Relaxed structures from a DFT study of CH2CHC(C)O adsorbed on Ru(10-15)

They can include metastable forms and reference structures, such as a clean host or a free molecule. Learned potentials proposed many of the starting structures, and made any amorphous part.

A slab (C4H3ORu80), relaxed in rev-vdW-DF2 with the first 40 atoms held:
88
Lattice="12.5651 0 0 -1.1695 10.7792 0 0 0 22.5" pbc="T T F"
Ru 6.883 0.747 6
Ru 6.591 3.442 6
Ru 6.299 6.136 6
Ru 6.006 8.831 6
Ru 0.308 0.034 6.134
Ru 0.016 2.728 6.134
Ru -0.276 5.423 6.134
Ru -0.569 8.118 6.134
Ru 4.544 1.856 6.804
Ru 4.252 4.551 6.804
Ru 3.96 7.246 6.804
Ru 3.667 9.941 6.804
Ru 10.535 1.143 6.937
Ru 10.242 3.838 6.937
Ru 9.95 6.533 6.937
Ru 9.657 9.227 6.937
Ru 2.498 0.271 7.607
Ru 2.205 2.966 7.607
Ru 1.913 5.661 7.607
Ru 1.621 8.355 7.607
Ru 8.196 2.252 7.741
Ru 7.903 4.947 7.741
Ru 7.611 7.642 7.741
Ru 7.318 10.337 7.741
Ru 0.159 1.381 8.411
Ru -0.134 4.075 8.411
Ru -0.426 6.77 8.411
Ru -0.718 9.465 8.411
Ru 6.149 0.667 8.544
Ru 5.857 3.362 8.544
Ru 5.564 6.057 8.544
Ru 5.272 8.752 8.544
Ru 10.385 2.49 9.214
Ru 10.092 5.185 9.214
Ru 9.8 7.88 9.214
Ru 9.508 10.574 9.214
Ru 3.81 1.777 9.348
Ru 3.518 4.471 9.348
Ru 3.225 7.166 9.348
Ru 2.933 9.861 9.348
Ru 8.347 0.9 10.007
Ru 8.047 3.599 10.01
Ru 7.745 6.294 10.003
Ru 7.467 8.986 10.015
Ru 1.765 0.194 10.12
Ru 1.477 2.887 10.115
Ru 1.183 5.588 10.121
Ru 0.888 8.276 10.117
Ru 5.992 2.005 10.799
Ru 5.717 4.721 10.805
Ru 5.425 7.398 10.806
Ru 5.117 10.106 10.797
Ru 11.967 1.306 10.944
Ru 11.673 3.99 10.941
Ru 11.425 6.694 10.942
Ru 11.096 9.38 10.958
Ru 3.931 0.429 11.636
Ru 3.645 3.116 11.643
Ru 3.344 5.811 11.643
Ru 3.053 8.516 11.649
Ru 9.623 2.404 11.708
Ru 9.357 5.058 11.719
Ru 9.064 7.835 11.746
Ru 8.749 10.49 11.736
Ru 1.57 1.544 12.33
Ru 1.29 4.233 12.334
Ru 1.01 6.934 12.341
Ru 0.698 9.626 12.34
Ru 7.555 0.82 12.471
Ru 7.236 3.478 12.473
Ru 6.65 8.936 12.479
Ru 6.972 6.204 12.608
Ru 12.18 0.008 13.093
Ru 11.89 2.655 13.122
Ru 11.338 8.068 13.133
Ru 5.316 1.934 13.238
Ru 5.026 4.633 13.234
Ru 11.647 5.339 13.152
C 8.921 6.375 13.217
Ru 4.736 7.329 13.234
Ru 4.434 10.024 13.234
C 9.876 6.509 14.332
H 9.614 3.6 14.367
C 10.551 4.029 14.74
O 10.191 7.756 14.74
C 10.595 5.443 15.01
H 11.068 3.418 15.494
H 11.232 5.805 15.825

A slab (C4H3ORu80), relaxed in rev-vdW-DF2 with the first 40 atoms held:
88
Lattice="12.5651 0 0 -1.1695 10.7792 0 0 0 22.5" pbc="T T F"
Ru 6.883 0.747 6
Ru 6.591 3.442 6
Ru 6.299 6.136 6
Ru 6.006 8.831 6
Ru 0.308 0.034 6.134
Ru 0.016 2.728 6.134
Ru -0.276 5.423 6.134
Ru -0.569 8.118 6.134
Ru 4.544 1.856 6.804
Ru 4.252 4.551 6.804
Ru 3.96 7.246 6.804
Ru 3.667 9.941 6.804
Ru 10.535 1.143 6.937
Ru 10.242 3.838 6.937
Ru 9.95 6.533 6.937
Ru 9.657 9.227 6.937
Ru 2.498 0.271 7.607
Ru 2.205 2.966 7.607
Ru 1.913 5.661 7.607
Ru 1.621 8.355 7.607
Ru 8.196 2.252 7.741
Ru 7.903 4.947 7.741
Ru 7.611 7.642 7.741
Ru 7.318 10.337 7.741
Ru 0.159 1.381 8.411
Ru -0.134 4.075 8.411
Ru -0.426 6.77 8.411
Ru -0.718 9.465 8.411
Ru 6.149 0.667 8.544
Ru 5.857 3.362 8.544
Ru 5.564 6.057 8.544
Ru 5.272 8.752 8.544
Ru 10.385 2.49 9.214
Ru 10.092 5.185 9.214
Ru 9.8 7.88 9.214
Ru 9.508 10.574 9.214
Ru 3.81 1.777 9.348
Ru 3.518 4.471 9.348
Ru 3.225 7.166 9.348
Ru 2.933 9.861 9.348
Ru 8.349 0.906 10.007
Ru 8.051 3.598 10.015
Ru 7.74 6.3 9.997
Ru 7.467 8.988 10.014
Ru 1.77 0.189 10.11
Ru 1.479 2.885 10.119
Ru 1.183 5.583 10.118
Ru 0.89 8.272 10.12
Ru 5.995 2.006 10.797
Ru 5.716 4.717 10.802
Ru 5.423 7.401 10.805
Ru 5.119 10.105 10.796
Ru 11.968 1.295 10.938
Ru 11.681 4.01 10.949
Ru 11.419 6.689 10.942
Ru 11.096 9.379 10.949
Ru 3.935 0.428 11.635
Ru 3.644 3.113 11.643
Ru 3.347 5.813 11.64
Ru 9.626 2.411 11.733
Ru 9.353 5.058 11.722
Ru 9.063 7.851 11.746
Ru 3.046 8.512 11.65
Ru 8.748 10.489 11.739
Ru 1.581 1.529 12.319
Ru 1.319 4.216 12.328
Ru 1.024 6.933 12.335
Ru 0.699 9.618 12.337
Ru 7.558 0.822 12.472
Ru 7.239 3.48 12.475
Ru 6.646 8.937 12.477
Ru 6.943 6.205 12.602
Ru 11.925 2.631 13.082
Ru 11.362 8.057 13.121
Ru 11.008 10.774 13.095
Ru 5.317 1.935 13.237
Ru 5.022 4.629 13.235
Ru 11.589 5.29 13.161
C 8.862 6.424 13.197
Ru 4.726 7.335 13.236
Ru 4.431 10.026 13.232
C 9.81 6.457 14.318
O 10.284 7.635 14.744
H 9.654 4.353 14.877
C 10.309 5.229 14.907
C 11.634 5.156 15.403
H -0.413 6.06 15.727
H 11.976 4.225 15.859

A slab (C4H3ORu80), relaxed in rev-vdW-DF2 with the first 40 atoms held:
88
Lattice="12.5651 0 0 -1.1695 10.7792 0 0 0 22.5" pbc="T T F"
Ru 6.883 0.747 6
Ru 6.591 3.442 6
Ru 6.299 6.136 6
Ru 6.006 8.831 6
Ru 0.308 0.034 6.134
Ru 0.016 2.728 6.134
Ru -0.276 5.423 6.134
Ru -0.569 8.118 6.134
Ru 4.544 1.856 6.804
Ru 4.252 4.551 6.804
Ru 3.96 7.246 6.804
Ru 3.667 9.941 6.804
Ru 10.535 1.143 6.937
Ru 10.242 3.838 6.937
Ru 9.95 6.533 6.937
Ru 9.657 9.227 6.937
Ru 2.498 0.271 7.607
Ru 2.205 2.966 7.607
Ru 1.913 5.661 7.607
Ru 1.621 8.355 7.607
Ru 8.196 2.252 7.741
Ru 7.903 4.947 7.741
Ru 7.611 7.642 7.741
Ru 7.318 10.337 7.741
Ru 0.159 1.381 8.411
Ru -0.134 4.075 8.411
Ru -0.426 6.77 8.411
Ru -0.718 9.465 8.411
Ru 6.149 0.667 8.544
Ru 5.857 3.362 8.544
Ru 5.564 6.057 8.544
Ru 5.272 8.752 8.544
Ru 10.385 2.49 9.214
Ru 10.092 5.185 9.214
Ru 9.8 7.88 9.214
Ru 9.508 10.574 9.214
Ru 3.81 1.777 9.348
Ru 3.518 4.471 9.348
Ru 3.225 7.166 9.348
Ru 2.933 9.861 9.348
Ru 8.353 0.902 10.002
Ru 8.059 3.605 10.008
Ru 7.758 6.293 10.017
Ru 7.472 8.995 10.007
Ru 1.768 0.193 10.117
Ru 1.482 2.885 10.121
Ru 1.159 5.582 10.105
Ru 0.9 8.273 10.126
Ru 6.004 2.022 10.79
Ru 5.686 4.706 10.793
Ru 5.4 7.406 10.801
Ru 5.122 10.097 10.795
Ru 11.966 1.298 10.936
Ru 11.672 3.999 10.93
Ru 11.383 6.687 10.932
Ru 11.089 9.383 10.936
Ru 3.641 3.122 11.63
Ru 3.369 5.813 11.643
Ru 3.071 8.523 11.638
Ru 3.917 0.428 11.657
Ru 9.621 2.398 11.742
Ru 9.02 7.803 11.744
Ru 8.767 10.501 11.733
Ru 9.312 5.096 11.758
Ru 1.571 1.539 12.332
Ru 0.703 9.614 12.328
Ru 1.244 4.149 12.401
Ru 0.939 6.992 12.419
Ru 7.555 0.822 12.461
Ru 7.289 3.512 12.465
Ru 6.953 6.215 12.471
Ru 6.678 8.904 12.473
Ru 11.873 2.654 13.082
Ru 11.469 5.334 13.09
Ru 11.286 8.043 13.08
Ru 11.02 10.74 13.081
Ru 5.336 1.917 13.216
Ru 4.457 10.064 13.226
Ru 5.051 4.557 13.343
C 2.141 5.672 13.341
Ru 4.796 7.398 13.306
C 3.125 5.752 14.417
O 3.55 6.952 14.8
H 3.027 3.661 14.979
C 3.659 4.551 15.017
C 4.977 4.514 15.55
H 5.454 5.436 15.89
H 5.31 3.604 16.049

A slab (C4H3ORu80), relaxed in rev-vdW-DF2 with the first 40 atoms held:
88
Lattice="12.5651 0 0 -1.1695 10.7792 0 0 0 22.5" pbc="T T F"
Ru 6.883 0.747 6
Ru 6.591 3.442 6
Ru 6.299 6.136 6
Ru 6.006 8.831 6
Ru 0.308 0.034 6.134
Ru 0.016 2.728 6.134
Ru -0.276 5.423 6.134
Ru -0.569 8.118 6.134
Ru 4.544 1.856 6.804
Ru 4.252 4.551 6.804
Ru 3.96 7.246 6.804
Ru 3.667 9.941 6.804
Ru 10.535 1.143 6.937
Ru 10.242 3.838 6.937
Ru 9.95 6.533 6.937
Ru 9.657 9.227 6.937
Ru 2.498 0.271 7.607
Ru 2.205 2.966 7.607
Ru 1.913 5.661 7.607
Ru 1.621 8.355 7.607
Ru 8.196 2.252 7.741
Ru 7.903 4.947 7.741
Ru 7.611 7.642 7.741
Ru 7.318 10.337 7.741
Ru 0.159 1.381 8.411
Ru -0.134 4.075 8.411
Ru -0.426 6.77 8.411
Ru -0.718 9.465 8.411
Ru 6.149 0.667 8.544
Ru 5.857 3.362 8.544
Ru 5.564 6.057 8.544
Ru 5.272 8.752 8.544
Ru 10.385 2.49 9.214
Ru 10.092 5.185 9.214
Ru 9.8 7.88 9.214
Ru 9.508 10.574 9.214
Ru 3.81 1.777 9.348
Ru 3.518 4.471 9.348
Ru 3.225 7.166 9.348
Ru 2.933 9.861 9.348
Ru 8.344 0.91 10.01
Ru 8.064 3.611 10.027
Ru 7.74 6.284 9.989
Ru 7.462 9.002 10.024
Ru 1.772 0.194 10.118
Ru 1.473 2.889 10.114
Ru 1.184 5.579 10.11
Ru 0.888 8.278 10.112
Ru 6 2.005 10.8
Ru 5.711 4.686 10.787
Ru 5.418 7.416 10.804
Ru 5.125 10.096 10.805
Ru 11.969 1.31 10.935
Ru 11.669 4.007 10.948
Ru 11.098 9.385 10.935
Ru 11.418 6.701 10.957
Ru 3.934 0.419 11.647
Ru 3.623 3.103 11.637
Ru 3.345 5.806 11.634
Ru 3.054 8.518 11.636
Ru 9.626 2.421 11.743
Ru 9.069 7.863 11.69
Ru 8.761 10.519 11.721
Ru 9.356 5.096 11.823
Ru 1.573 1.533 12.322
Ru 1.286 4.243 12.327
Ru 1.067 6.923 12.322
Ru 0.694 9.615 12.34
Ru 7.55 0.817 12.473
Ru 7.239 3.461 12.483
Ru 6.836 6.168 12.542
Ru 6.726 8.881 12.552
Ru 11.892 2.658 13.087
Ru 11.68 5.365 13.134
Ru 11.385 8.055 13.148
Ru 11.007 10.763 13.082
Ru 5.306 1.918 13.234
Ru 4.989 4.601 13.23
C 8.694 6.46 13.176
Ru 4.677 7.314 13.243
Ru 4.429 10.023 13.236
C 8.882 7.567 14.118
O 7.896 8.42 14.315
H 10.773 5.658 14.941
C 11.148 6.731 14.942
C 10.116 7.743 14.868
H 10.112 8.574 15.581
H -0.645 6.874 15.701
